Relaxed structures from a DFT study of these cases:
- a 2-atom Mn cluster on bare AlN(10-10)
- a single Mn adatom on bare AlN(10-10)
- a 3-atom Mn cluster on bare AlN(10-10)
- a 4-atom Mn cluster on bare AlN(10-10)
- a 5-atom Mn cluster on bare AlN(10-10)
- a 6-atom Mn cluster on bare AlN(10-10)

They can include metastable forms and reference structures, such as a clean host or a free molecule. Learned potentials proposed many of the starting structures, and made any amorphous part.

A slab (Al48MnN48, net moment 5 μB), relaxed in r2SCAN+rVV10 with the first 48 atoms held:
97
Lattice="10.556 0 0 -4.6852 8.7729 0 0 0 27.4" pbc="T T F"
N 8.3 0.931 2
N 0.482 2.393 2
N 3.22 3.856 2
N 5.958 5.318 2
N -1.861 6.78 2
N 0.877 8.242 2
Al 1.306 0.851 2.201
Al 4.044 2.313 2.201
Al 6.782 3.775 2.201
Al -1.037 5.237 2.201
Al 1.701 6.699 2.201
Al 4.439 8.161 2.201
Al 6.656 0.716 2.763
N 3.024 0.928 2.84
Al -1.162 2.178 2.763
N 5.762 2.39 2.84
Al 1.576 3.64 2.763
N -2.057 3.853 2.84
Al 4.313 5.102 2.763
N 0.681 5.315 2.84
Al -3.505 6.564 2.763
N 3.419 6.777 2.84
Al -0.767 8.026 2.763
N -4.399 8.239 2.84
N 6.92 0.221 4.64
N -0.898 1.683 4.64
N 1.84 3.146 4.64
N 4.577 4.608 4.64
N -3.241 6.07 4.64
N -0.503 7.532 4.64
Al -0.01 0.019 4.68
Al 2.728 1.482 4.68
Al 5.466 2.944 4.68
Al -2.352 4.406 4.68
Al 0.386 5.868 4.68
Al 3.124 7.33 4.68
Al 5.277 0.003 5.512
N 1.644 0.218 5.535
Al 8.015 1.465 5.512
N 4.381 1.681 5.535
Al 0.197 2.927 5.512
N 7.119 3.143 5.535
Al 2.935 4.389 5.512
N -0.699 4.605 5.535
Al 5.672 5.852 5.512
N 2.039 6.067 5.535
Al -2.146 7.314 5.512
N 4.776 7.529 5.535
Al 1.36 0.734 7.343
N 8.297 0.957 7.341
Al 4.111 2.203 7.343
N 0.465 2.407 7.307
N 3.218 3.877 7.307
Al -0.986 5.118 7.329
N 5.937 5.334 7.341
Al 1.772 6.591 7.329
N -1.879 6.794 7.323
N 0.875 8.265 7.323
Al 6.851 3.661 7.36
Al 4.495 8.04 7.36
Al 6.643 0.756 8.191
N 3.014 0.947 8.191
Al -1.157 2.218 8.215
N 5.752 2.421 8.23
Al 1.565 3.661 8.152
N -2.053 3.885 8.247
Al 4.278 5.121 8.215
N 0.67 5.335 8.168
Al 7.025 6.596 8.191
N 3.389 6.792 8.247
Al -0.791 8.072 8.151
N 6.137 8.264 8.23
N 1.859 3.108 9.905
Al 0.394 5.852 9.949
N 6.936 0.19 10.042
N -3.224 6.038 10.042
N -0.494 7.515 9.987
Al 2.742 1.456 10.055
N -0.863 1.697 10.07
Al 5.484 2.927 10.112
Al -2.301 4.371 10.126
N 4.547 4.587 10.071
Al 3.123 7.269 10.126
Al 5.865 8.768 10.111
Al 5.205 0.132 10.643
Al -2.212 7.445 10.643
Al 7.966 1.582 10.683
Al 5.603 5.958 10.684
N 1.654 0.211 10.84
N 4.381 1.669 10.841
Al 0.259 2.999 10.827
Al 2.84 4.377 10.828
N 7.142 3.131 10.871
N -0.619 4.633 10.911
N 1.971 6.016 10.91
N 4.773 7.504 10.871
Mn 0.824 5.047 12.503

A slab (Al48MnN48, net moment 5 μB), relaxed in r2SCAN+rVV10 with the first 48 atoms held:
97
Lattice="10.556 0 0 -4.6852 8.7729 0 0 0 27.4" pbc="T T F"
N 8.3 0.931 2
N 0.482 2.393 2
N 3.22 3.856 2
N 5.958 5.318 2
N -1.861 6.78 2
N 0.877 8.242 2
Al 1.306 0.851 2.201
Al 4.044 2.313 2.201
Al 6.782 3.775 2.201
Al -1.037 5.237 2.201
Al 1.701 6.699 2.201
Al 4.439 8.161 2.201
Al 6.656 0.716 2.763
N 3.024 0.928 2.84
Al -1.162 2.178 2.763
N 5.762 2.39 2.84
Al 1.576 3.64 2.763
N -2.057 3.853 2.84
Al 4.313 5.102 2.763
N 0.681 5.315 2.84
Al -3.505 6.564 2.763
N 3.419 6.777 2.84
Al -0.767 8.026 2.763
N -4.399 8.239 2.84
N 6.92 0.221 4.64
N -0.898 1.683 4.64
N 1.84 3.146 4.64
N 4.577 4.608 4.64
N -3.241 6.07 4.64
N -0.503 7.532 4.64
Al -0.01 0.019 4.68
Al 2.728 1.482 4.68
Al 5.466 2.944 4.68
Al -2.352 4.406 4.68
Al 0.386 5.868 4.68
Al 3.124 7.33 4.68
Al 5.277 0.003 5.512
N 1.644 0.218 5.535
Al 8.015 1.465 5.512
N 4.381 1.681 5.535
Al 0.197 2.927 5.512
N 7.119 3.143 5.535
Al 2.935 4.389 5.512
N -0.699 4.605 5.535
Al 5.672 5.852 5.512
N 2.039 6.067 5.535
Al -2.146 7.314 5.512
N 4.776 7.529 5.535
Al 1.37 0.731 7.345
N 8.283 0.946 7.324
Al 4.112 2.196 7.348
N 0.473 2.411 7.321
Al 6.844 3.664 7.346
N 3.217 3.878 7.324
Al -0.979 5.129 7.336
N 5.957 5.344 7.326
Al 1.758 6.586 7.345
N -1.871 6.798 7.316
Al 4.498 8.04 7.348
N 0.855 8.257 7.327
Al 6.629 0.744 8.182
N 3.009 0.962 8.212
Al 9.378 2.199 8.17
N 5.756 2.42 8.225
Al 1.567 3.665 8.17
N -2.054 3.874 8.224
Al 4.305 5.14 8.182
N 0.662 5.325 8.224
Al -3.51 6.617 8.202
N 3.397 6.797 8.225
Al -0.808 8.06 8.202
N 6.137 8.27 8.211
N 6.923 0.194 10.028
N 9.664 1.659 10.011
N 1.857 3.127 10.011
N 4.598 4.59 10.028
N -3.219 6.059 10.01
N -0.507 7.508 10.011
Al 2.745 1.425 10.091
Al 5.486 2.91 10.104
Al 8.191 4.38 10.055
Al 0.414 5.864 10.056
Al 3.14 7.295 10.104
Al -4.657 8.746 10.091
Al 5.197 0.107 10.666
Al 7.95 1.571 10.658
Al 0.163 2.992 10.652
Al 2.882 4.503 10.658
Al 5.63 5.976 10.666
N 1.647 0.211 10.858
N 4.39 1.665 10.856
N 7.144 3.128 10.873
N -0.679 4.567 10.925
N 2.036 6.038 10.873
Al -2.188 7.393 10.943
N 4.784 7.513 10.856
Mn -1.198 5.539 12.644

A slab (Al48MnN48, net moment 5 μB), relaxed in PBEsol with the first 48 atoms held:
97
Lattice="10.556 0 0 -4.6852 8.7729 0 0 0 27.4" pbc="T T F"
N 8.3 0.931 2
N 0.482 2.393 2
N 3.22 3.856 2
N 5.958 5.318 2
N -1.861 6.78 2
N 0.877 8.242 2
Al 1.306 0.851 2.201
Al 4.044 2.313 2.201
Al 6.782 3.775 2.201
Al -1.037 5.237 2.201
Al 1.701 6.699 2.201
Al 4.439 8.161 2.201
Al 6.656 0.716 2.763
N 3.024 0.928 2.84
Al -1.162 2.178 2.763
N 5.762 2.39 2.84
Al 1.576 3.64 2.763
N -2.057 3.853 2.84
Al 4.313 5.102 2.763
N 0.681 5.315 2.84
Al -3.505 6.564 2.763
N 3.419 6.777 2.84
Al -0.767 8.026 2.763
N -4.399 8.239 2.84
N 6.92 0.221 4.64
N -0.898 1.683 4.64
N 1.84 3.146 4.64
N 4.577 4.608 4.64
N -3.241 6.07 4.64
N -0.503 7.532 4.64
Al -0.01 0.019 4.68
Al 2.728 1.482 4.68
Al 5.466 2.944 4.68
Al -2.352 4.406 4.68
Al 0.386 5.868 4.68
Al 3.124 7.33 4.68
Al 5.277 0.003 5.512
N 1.644 0.218 5.535
Al 8.015 1.465 5.512
N 4.381 1.681 5.535
Al 0.197 2.927 5.512
N 7.119 3.143 5.535
Al 2.935 4.389 5.512
N -0.699 4.605 5.535
Al 5.672 5.852 5.512
N 2.039 6.067 5.535
Al -2.146 7.314 5.512
N 4.776 7.529 5.535
N 8.282 0.946 7.328
N 0.472 2.412 7.325
N 3.217 3.878 7.328
Al -0.979 5.128 7.341
N 5.956 5.345 7.33
N -1.871 6.799 7.32
N 0.855 8.258 7.33
Al 1.37 0.731 7.35
Al 4.112 2.195 7.354
Al 6.845 3.664 7.352
Al 1.758 6.584 7.352
Al 4.499 8.039 7.354
Al 6.629 0.742 8.194
N 3.008 0.963 8.225
Al 9.378 2.197 8.181
N 5.756 2.421 8.238
Al 1.568 3.664 8.181
N -2.054 3.876 8.238
Al 4.307 5.139 8.194
N 0.66 5.326 8.238
Al -3.51 6.616 8.212
N 3.397 6.798 8.239
Al -0.807 8.059 8.212
N 6.137 8.271 8.225
N 6.924 0.191 10.04
N 9.664 1.653 10.022
N 1.861 3.124 10.022
N 4.6 4.588 10.04
N -3.216 6.062 10.021
N -0.51 7.507 10.021
Al 2.749 1.42 10.107
Al 5.488 2.907 10.12
Al 8.189 4.379 10.07
Al 0.416 5.865 10.07
Al 3.141 7.291 10.12
Al -4.655 8.74 10.107
Al 5.195 0.106 10.682
Al 7.949 1.573 10.671
Al 0.168 2.981 10.67
Al 2.882 4.504 10.671
Al 5.632 5.978 10.682
N 1.645 0.216 10.891
N 4.39 1.669 10.891
N 7.142 3.134 10.908
N 2.033 6.043 10.908
N 4.781 7.516 10.891
N -0.676 4.562 10.954
Al -2.186 7.388 10.974
Mn -1.204 5.55 12.595

A slab (Al48MnN48, net moment 5 μB), relaxed in rev-vdW-DF2 with the first 48 atoms held:
97
Lattice="10.556 0 0 -4.6852 8.7729 0 0 0 27.4" pbc="T T F"
N 8.3 0.931 2
N 0.482 2.393 2
N 3.22 3.856 2
N 5.958 5.318 2
N -1.861 6.78 2
N 0.877 8.242 2
Al 1.306 0.851 2.201
Al 4.044 2.313 2.201
Al 6.782 3.775 2.201
Al -1.037 5.237 2.201
Al 1.701 6.699 2.201
Al 4.439 8.161 2.201
Al 6.656 0.716 2.763
N 3.024 0.928 2.84
Al -1.162 2.178 2.763
N 5.762 2.39 2.84
Al 1.576 3.64 2.763
N -2.057 3.853 2.84
Al 4.313 5.102 2.763
N 0.681 5.315 2.84
Al -3.505 6.564 2.763
N 3.419 6.777 2.84
Al -0.767 8.026 2.763
N -4.399 8.239 2.84
N 6.92 0.221 4.64
N -0.898 1.683 4.64
N 1.84 3.146 4.64
N 4.577 4.608 4.64
N -3.241 6.07 4.64
N -0.503 7.532 4.64
Al -0.01 0.019 4.68
Al 2.728 1.482 4.68
Al 5.466 2.944 4.68
Al -2.352 4.406 4.68
Al 0.386 5.868 4.68
Al 3.124 7.33 4.68
Al 5.277 0.003 5.512
N 1.644 0.218 5.535
Al 8.015 1.465 5.512
N 4.381 1.681 5.535
Al 0.197 2.927 5.512
N 7.119 3.143 5.535
Al 2.935 4.389 5.512
N -0.699 4.605 5.535
Al 5.672 5.852 5.512
N 2.039 6.067 5.535
Al -2.146 7.314 5.512
N 4.776 7.529 5.535
N 8.283 0.947 7.334
N 0.472 2.412 7.33
N 3.216 3.879 7.334
Al -0.978 5.128 7.348
N 5.956 5.345 7.336
N -1.871 6.799 7.326
N 0.855 8.259 7.336
Al 1.37 0.73 7.357
Al 4.112 2.195 7.36
Al 6.845 3.663 7.358
Al 1.759 6.585 7.358
Al 4.499 8.039 7.36
Al 6.63 0.742 8.205
N 3.008 0.962 8.238
Al 9.379 2.198 8.193
Al 1.567 3.663 8.193
N -2.055 3.876 8.249
Al 4.306 5.138 8.205
N 0.661 5.327 8.249
Al -3.51 6.613 8.225
Al -0.805 8.058 8.225
N 6.137 8.271 8.238
N 5.756 2.42 8.251
N 3.397 6.798 8.251
N 9.665 1.654 10.04
N 1.861 3.123 10.04
N -3.215 6.06 10.041
N -0.509 7.505 10.041
N 6.925 0.191 10.057
Al 2.748 1.42 10.126
Al 5.488 2.907 10.139
Al 8.193 4.377 10.088
N 4.6 4.587 10.057
Al 0.415 5.861 10.088
Al 3.142 7.291 10.138
Al -4.655 8.742 10.126
Al 5.2 0.1 10.717
Al 7.954 1.565 10.708
Al 0.17 2.977 10.708
Al 2.886 4.496 10.708
Al 5.635 5.97 10.717
N 1.647 0.212 10.913
N 4.391 1.665 10.908
N 7.144 3.13 10.923
N 2.036 6.039 10.923
N 4.784 7.513 10.909
N -0.676 4.562 10.975
Al -2.184 7.386 10.996
Mn -1.201 5.544 12.662

A slab (Al48Mn2N48, net moment 10 μB), relaxed in r2SCAN+rVV10 with the first 48 atoms held:
98
Lattice="10.556 0 0 -4.6852 8.7729 0 0 0 27.4" pbc="T T F"
N 8.3 0.931 2
N 0.482 2.393 2
N 3.22 3.856 2
N 5.958 5.318 2
N -1.861 6.78 2
N 0.877 8.242 2
Al 1.306 0.851 2.201
Al 4.044 2.313 2.201
Al 6.782 3.775 2.201
Al -1.037 5.237 2.201
Al 1.701 6.699 2.201
Al 4.439 8.161 2.201
Al 6.656 0.716 2.763
N 3.024 0.928 2.84
Al -1.162 2.178 2.763
N 5.762 2.39 2.84
Al 1.576 3.64 2.763
N -2.057 3.853 2.84
Al 4.313 5.102 2.763
N 0.681 5.315 2.84
Al -3.505 6.564 2.763
N 3.419 6.777 2.84
Al -0.767 8.026 2.763
N -4.399 8.239 2.84
N 6.92 0.221 4.64
N -0.898 1.683 4.64
N 1.84 3.146 4.64
N 4.577 4.608 4.64
N -3.241 6.07 4.64
N -0.503 7.532 4.64
Al -0.01 0.019 4.68
Al 2.728 1.482 4.68
Al 5.466 2.944 4.68
Al -2.352 4.406 4.68
Al 0.386 5.868 4.68
Al 3.124 7.33 4.68
Al 5.277 0.003 5.512
N 1.644 0.218 5.535
Al 8.015 1.465 5.512
N 4.381 1.681 5.535
Al 0.197 2.927 5.512
N 7.119 3.143 5.535
Al 2.935 4.389 5.512
N -0.699 4.605 5.535
Al 5.672 5.852 5.512
N 2.039 6.067 5.535
Al -2.146 7.314 5.512
N 4.776 7.529 5.535
Al 1.381 0.746 7.333
N 8.284 0.94 7.315
N 0.488 2.412 7.312
Al 6.819 3.656 7.318
Al -0.958 5.141 7.318
N 5.932 5.332 7.309
N -1.862 6.809 7.308
Al 4.486 8.042 7.334
N 0.869 8.268 7.344
Al 4.099 2.198 7.373
N 3.199 3.88 7.352
Al 1.766 6.579 7.374
N -2.051 3.844 8.105
Al 7.026 6.606 8.148
Al 6.654 0.749 8.213
Al -1.159 2.193 8.151
Al 1.54 3.656 8.239
Al 4.3 5.141 8.219
Al -0.793 8.063 8.209
N -4.418 8.273 8.178
N 2.993 0.958 8.264
N 5.759 2.42 8.254
N 0.655 5.332 8.255
N 3.414 6.817 8.266
Al -2.321 4.355 9.845
N 7.344 6.009 9.876
Al -0.008 0.022 9.974
N -0.896 1.699 9.964
N -0.48 7.526 10.029
N 6.971 0.24 10.091
Al 5.471 2.929 10.13
N 1.781 3.12 10.1
N 4.575 4.594 10.053
Al 0.392 5.844 10.127
Al 2.705 1.436 10.162
Al 3.183 7.307 10.16
Al 5.226 0.123 10.685
Al 2.855 4.492 10.7
Al 8.003 1.631 10.756
Al 5.713 5.855 10.831
Al -2.156 7.287 10.798
N 1.598 0.116 10.899
N 4.382 1.664 10.887
N 7.165 3.234 10.897
N -0.822 4.641 10.912
N 2.05 6.059 10.889
N 4.887 7.524 10.92
Al 0.072 3.003 10.954
Mn -2.606 5.074 12.258
Mn -4.105 7.755 12.42

A slab (Al48Mn2N48), relaxed in r2SCAN+rVV10 with the first 48 atoms held:
98
Lattice="10.556 0 0 -4.6852 8.7729 0 0 0 27.4" pbc="T T F"
N 8.3 0.931 2
N 0.482 2.393 2
N 3.22 3.856 2
N 5.958 5.318 2
N -1.861 6.78 2
N 0.877 8.242 2
Al 1.306 0.851 2.201
Al 4.044 2.313 2.201
Al 6.782 3.775 2.201
Al -1.037 5.237 2.201
Al 1.701 6.699 2.201
Al 4.439 8.161 2.201
Al 6.656 0.716 2.763
N 3.024 0.928 2.84
Al -1.162 2.178 2.763
N 5.762 2.39 2.84
Al 1.576 3.64 2.763
N -2.057 3.853 2.84
Al 4.313 5.102 2.763
N 0.681 5.315 2.84
Al -3.505 6.564 2.763
N 3.419 6.777 2.84
Al -0.767 8.026 2.763
N -4.399 8.239 2.84
N 6.92 0.221 4.64
N -0.898 1.683 4.64
N 1.84 3.146 4.64
N 4.577 4.608 4.64
N -3.241 6.07 4.64
N -0.503 7.532 4.64
Al -0.01 0.019 4.68
Al 2.728 1.482 4.68
Al 5.466 2.944 4.68
Al -2.352 4.406 4.68
Al 0.386 5.868 4.68
Al 3.124 7.33 4.68
Al 5.277 0.003 5.512
N 1.644 0.218 5.535
Al 8.015 1.465 5.512
N 4.381 1.681 5.535
Al 0.197 2.927 5.512
N 7.119 3.143 5.535
Al 2.935 4.389 5.512
N -0.699 4.605 5.535
Al 5.672 5.852 5.512
N 2.039 6.067 5.535
Al -2.146 7.314 5.512
N 4.776 7.529 5.535
Al 1.368 0.728 7.347
N 8.275 0.944 7.324
Al 4.111 2.193 7.347
N 0.467 2.407 7.321
Al 6.847 3.663 7.346
N 3.216 3.876 7.321
Al -0.979 5.133 7.336
N 5.96 5.346 7.324
Al 1.756 6.594 7.336
N -1.862 6.805 7.32
Al 4.495 8.045 7.346
N 0.857 8.257 7.32
Al 6.611 0.745 8.199
N 3.004 0.965 8.21
Al 9.37 2.196 8.171
N 5.752 2.426 8.217
Al 1.568 3.653 8.162
N -2.051 3.878 8.226
Al 4.311 5.131 8.172
N 0.676 5.324 8.224
Al -3.504 6.617 8.199
N 3.394 6.786 8.227
Al -0.793 8.075 8.222
N 6.131 8.266 8.217
N 6.918 0.198 10.009
N 9.66 1.655 10.017
N 1.85 3.125 10.006
N 4.6 4.59 10.017
Al 0.386 5.866 10.017
N -3.221 6.059 10.009
N -0.495 7.517 10.01
Al 2.765 1.412 10.092
Al 5.485 2.889 10.098
Al 8.188 4.381 10.065
Al 3.153 7.33 10.066
Al -4.66 8.746 10.099
Al 0.157 2.988 10.649
Al 2.906 4.457 10.649
Al 7.937 1.565 10.655
Al 5.632 5.973 10.655
Al 5.228 0.071 10.919
N 1.649 0.205 10.852
N 4.389 1.67 10.852
N 7.141 3.129 10.869
N -0.672 4.571 10.924
N 2.052 6.026 10.924
Al -2.175 7.392 10.918
N 4.776 7.503 10.869
Mn -1.02 5.645 12.64
Mn 1.351 6.912 12.64

A slab (Al48Mn2N48, net moment 8 μB), relaxed in r2SCAN+rVV10 with the first 48 atoms held:
98
Lattice="10.556 0 0 -4.6852 8.7729 0 0 0 27.4" pbc="T T F"
N 8.3 0.931 2
N 0.482 2.393 2
N 3.22 3.856 2
N 5.958 5.318 2
N -1.861 6.78 2
N 0.877 8.242 2
Al 1.306 0.851 2.201
Al 4.044 2.313 2.201
Al 6.782 3.775 2.201
Al -1.037 5.237 2.201
Al 1.701 6.699 2.201
Al 4.439 8.161 2.201
Al 6.656 0.716 2.763
N 3.024 0.928 2.84
Al -1.162 2.178 2.763
N 5.762 2.39 2.84
Al 1.576 3.64 2.763
N -2.057 3.853 2.84
Al 4.313 5.102 2.763
N 0.681 5.315 2.84
Al -3.505 6.564 2.763
N 3.419 6.777 2.84
Al -0.767 8.026 2.763
N -4.399 8.239 2.84
N 6.92 0.221 4.64
N -0.898 1.683 4.64
N 1.84 3.146 4.64
N 4.577 4.608 4.64
N -3.241 6.07 4.64
N -0.503 7.532 4.64
Al -0.01 0.019 4.68
Al 2.728 1.482 4.68
Al 5.466 2.944 4.68
Al -2.352 4.406 4.68
Al 0.386 5.868 4.68
Al 3.124 7.33 4.68
Al 5.277 0.003 5.512
N 1.644 0.218 5.535
Al 8.015 1.465 5.512
N 4.381 1.681 5.535
Al 0.197 2.927 5.512
N 7.119 3.143 5.535
Al 2.935 4.389 5.512
N -0.699 4.605 5.535
Al 5.672 5.852 5.512
N 2.039 6.067 5.535
Al -2.146 7.314 5.512
N 4.776 7.529 5.535
N 8.301 0.961 7.308
Al 4.09 2.193 7.333
Al 6.855 3.67 7.333
N 3.202 3.861 7.31
N 5.963 5.336 7.31
Al 1.737 6.581 7.316
Al 4.517 8.066 7.317
N 0.852 8.258 7.308
Al 1.371 0.736 7.375
N 0.475 2.422 7.351
Al -0.978 5.12 7.375
N -1.88 6.802 7.351
Al 6.634 0.757 8.147
Al 4.307 5.114 8.14
N 3.423 6.769 8.099
Al 9.368 2.212 8.215
N 5.745 2.422 8.175
Al 1.581 3.677 8.228
Al 7.018 6.581 8.227
Al -0.782 8.067 8.215
N 3.019 0.97 8.268
N 8.467 3.88 8.268
N 0.68 5.345 8.255
N 6.132 8.256 8.255
Al 3.151 7.278 9.836
N 6.952 0.162 9.876
N 4.572 4.617 9.942
N -0.879 1.677 10.041
Al 5.465 2.945 9.966
N -0.508 7.512 10.04
Al 10.555 -0.001 10.128
N 1.896 3.175 10.102
Al 0.398 5.85 10.128
N 7.26 6.039 10.102
Al 2.784 1.466 10.163
Al 8.186 4.351 10.163
Al 0.151 3.048 10.692
Al -2.221 7.419 10.692
Al 8.001 1.428 10.823
Al 0.631 8.767 10.822
N 1.656 0.208 10.89
N 4.494 1.67 10.911
N 7.065 3.043 10.912
Al 2.947 4.548 10.856
N -0.697 4.588 10.89
Al 5.533 5.93 10.852
N 2.085 6.172 10.9
N 4.663 7.549 10.9
Mn 2.8 7.932 12.252
Mn 6.023 1.899 12.396

A slab (Al48Mn2N48, net moment 8 μB), relaxed in PBEsol with the first 48 atoms held:
98
Lattice="10.556 0 0 -4.6852 8.7729 0 0 0 27.4" pbc="T T F"
N 8.3 0.931 2
N 0.482 2.393 2
N 3.22 3.856 2
N 5.958 5.318 2
N -1.861 6.78 2
N 0.877 8.242 2
Al 1.306 0.851 2.201
Al 4.044 2.313 2.201
Al 6.782 3.775 2.201
Al -1.037 5.237 2.201
Al 1.701 6.699 2.201
Al 4.439 8.161 2.201
Al 6.656 0.716 2.763
N 3.024 0.928 2.84
Al -1.162 2.178 2.763
N 5.762 2.39 2.84
Al 1.576 3.64 2.763
N -2.057 3.853 2.84
Al 4.313 5.102 2.763
N 0.681 5.315 2.84
Al -3.505 6.564 2.763
N 3.419 6.777 2.84
Al -0.767 8.026 2.763
N -4.399 8.239 2.84
N 6.92 0.221 4.64
N -0.898 1.683 4.64
N 1.84 3.146 4.64
N 4.577 4.608 4.64
N -3.241 6.07 4.64
N -0.503 7.532 4.64
Al -0.01 0.019 4.68
Al 2.728 1.482 4.68
Al 5.466 2.944 4.68
Al -2.352 4.406 4.68
Al 0.386 5.868 4.68
Al 3.124 7.33 4.68
Al 5.277 0.003 5.512
N 1.644 0.218 5.535
Al 8.015 1.465 5.512
N 4.381 1.681 5.535
Al 0.197 2.927 5.512
N 7.119 3.143 5.535
Al 2.935 4.389 5.512
N -0.699 4.605 5.535
Al 5.672 5.852 5.512
N 2.039 6.067 5.535
Al -2.146 7.314 5.512
N 4.776 7.529 5.535
N 8.302 0.964 7.311
Al 4.088 2.19 7.338
Al 6.859 3.67 7.338
N 3.198 3.86 7.314
N 5.966 5.338 7.314
Al 1.734 6.58 7.321
Al 4.519 8.068 7.321
N 0.849 8.259 7.311
Al 1.371 0.735 7.384
N 0.472 2.423 7.358
Al -0.976 5.119 7.384
N -1.88 6.805 7.358
Al 4.31 5.108 8.145
N 3.426 6.763 8.098
Al 6.633 0.758 8.151
Al 9.366 2.209 8.234
N 5.743 2.425 8.186
Al 1.58 3.674 8.242
Al 7.02 6.579 8.242
Al -0.778 8.067 8.234
N 3.018 0.972 8.287
N 8.466 3.882 8.287
N 0.681 5.348 8.274
N 6.129 8.258 8.274
Al 3.154 7.272 9.836
N 6.956 0.155 9.871
Al 5.465 2.947 9.98
N 4.57 4.621 9.957
Al 10.553 -0.001 10.15
N -0.886 1.675 10.066
N 1.898 3.176 10.12
Al 0.399 5.851 10.15
N 7.258 6.038 10.119
N -0.503 7.517 10.065
Al 2.789 1.464 10.183
Al 8.185 4.345 10.183
Al 0.149 3.05 10.711
Al -2.221 7.422 10.711
N 1.653 0.215 10.926
Al 7.993 1.404 10.862
N 4.497 1.675 10.949
N 7.059 3.044 10.949
N -0.701 4.595 10.926
Al 2.945 4.551 10.876
Al 5.532 5.934 10.873
N 2.087 6.187 10.942
N 4.65 7.556 10.942
Al 0.655 8.76 10.861
Mn 2.801 7.93 12.21
Mn 6.02 1.905 12.358

A slab (Al48Mn2N48, net moment 8 μB), relaxed in rev-vdW-DF2 with the first 48 atoms held:
98
Lattice="10.556 0 0 -4.6852 8.7729 0 0 0 27.4" pbc="T T F"
N 8.3 0.931 2
N 0.482 2.393 2
N 3.22 3.856 2
N 5.958 5.318 2
N -1.861 6.78 2
N 0.877 8.242 2
Al 1.306 0.851 2.201
Al 4.044 2.313 2.201
Al 6.782 3.775 2.201
Al -1.037 5.237 2.201
Al 1.701 6.699 2.201
Al 4.439 8.161 2.201
Al 6.656 0.716 2.763
N 3.024 0.928 2.84
Al -1.162 2.178 2.763
N 5.762 2.39 2.84
Al 1.576 3.64 2.763
N -2.057 3.853 2.84
Al 4.313 5.102 2.763
N 0.681 5.315 2.84
Al -3.505 6.564 2.763
N 3.419 6.777 2.84
Al -0.767 8.026 2.763
N -4.399 8.239 2.84
N 6.92 0.221 4.64
N -0.898 1.683 4.64
N 1.84 3.146 4.64
N 4.577 4.608 4.64
N -3.241 6.07 4.64
N -0.503 7.532 4.64
Al -0.01 0.019 4.68
Al 2.728 1.482 4.68
Al 5.466 2.944 4.68
Al -2.352 4.406 4.68
Al 0.386 5.868 4.68
Al 3.124 7.33 4.68
Al 5.277 0.003 5.512
N 1.644 0.218 5.535
Al 8.015 1.465 5.512
N 4.381 1.681 5.535
Al 0.197 2.927 5.512
N 7.119 3.143 5.535
Al 2.935 4.389 5.512
N -0.699 4.605 5.535
Al 5.672 5.852 5.512
N 2.039 6.067 5.535
Al -2.146 7.314 5.512
N 4.776 7.529 5.535
N 8.301 0.963 7.316
Al 4.089 2.19 7.344
Al 6.858 3.669 7.344
N 3.199 3.861 7.322
N 5.964 5.338 7.322
Al 1.737 6.579 7.329
Al 4.518 8.065 7.329
N 0.85 8.259 7.316
Al 1.372 0.734 7.389
N 0.472 2.421 7.362
Al -0.976 5.117 7.389
N -1.878 6.804 7.362
N 3.425 6.766 8.121
Al 6.634 0.756 8.164
Al 9.368 2.208 8.244
N 5.744 2.424 8.199
Al 4.309 5.109 8.164
Al -0.778 8.065 8.244
N 3.019 0.971 8.297
Al 1.578 3.673 8.251
N 8.467 3.88 8.297
N 0.68 5.347 8.284
Al 7.022 6.58 8.251
N 6.13 8.258 8.284
N 6.952 0.162 9.892
Al 3.152 7.277 9.866
Al 5.467 2.942 9.998
N 4.572 4.618 9.983
N -0.887 1.674 10.082
N 1.894 3.171 10.133
N 7.263 6.038 10.133
N -0.502 7.518 10.081
Al 2.787 1.463 10.2
Al 8.187 4.346 10.2
Al 0.399 5.85 10.166
Al 5.869 8.771 10.166
Al 0.151 3.042 10.749
Al -2.216 7.416 10.749
N 1.654 0.211 10.945
Al 7.992 1.408 10.883
Al 2.942 4.541 10.899
N -0.699 4.592 10.945
Al 5.542 5.93 10.896
Al 0.652 8.763 10.883
N 4.495 1.673 10.964
N 7.062 3.044 10.965
N 2.086 6.175 10.954
N 4.66 7.55 10.953
Mn 2.802 7.926 12.282
Mn 6.017 1.91 12.419
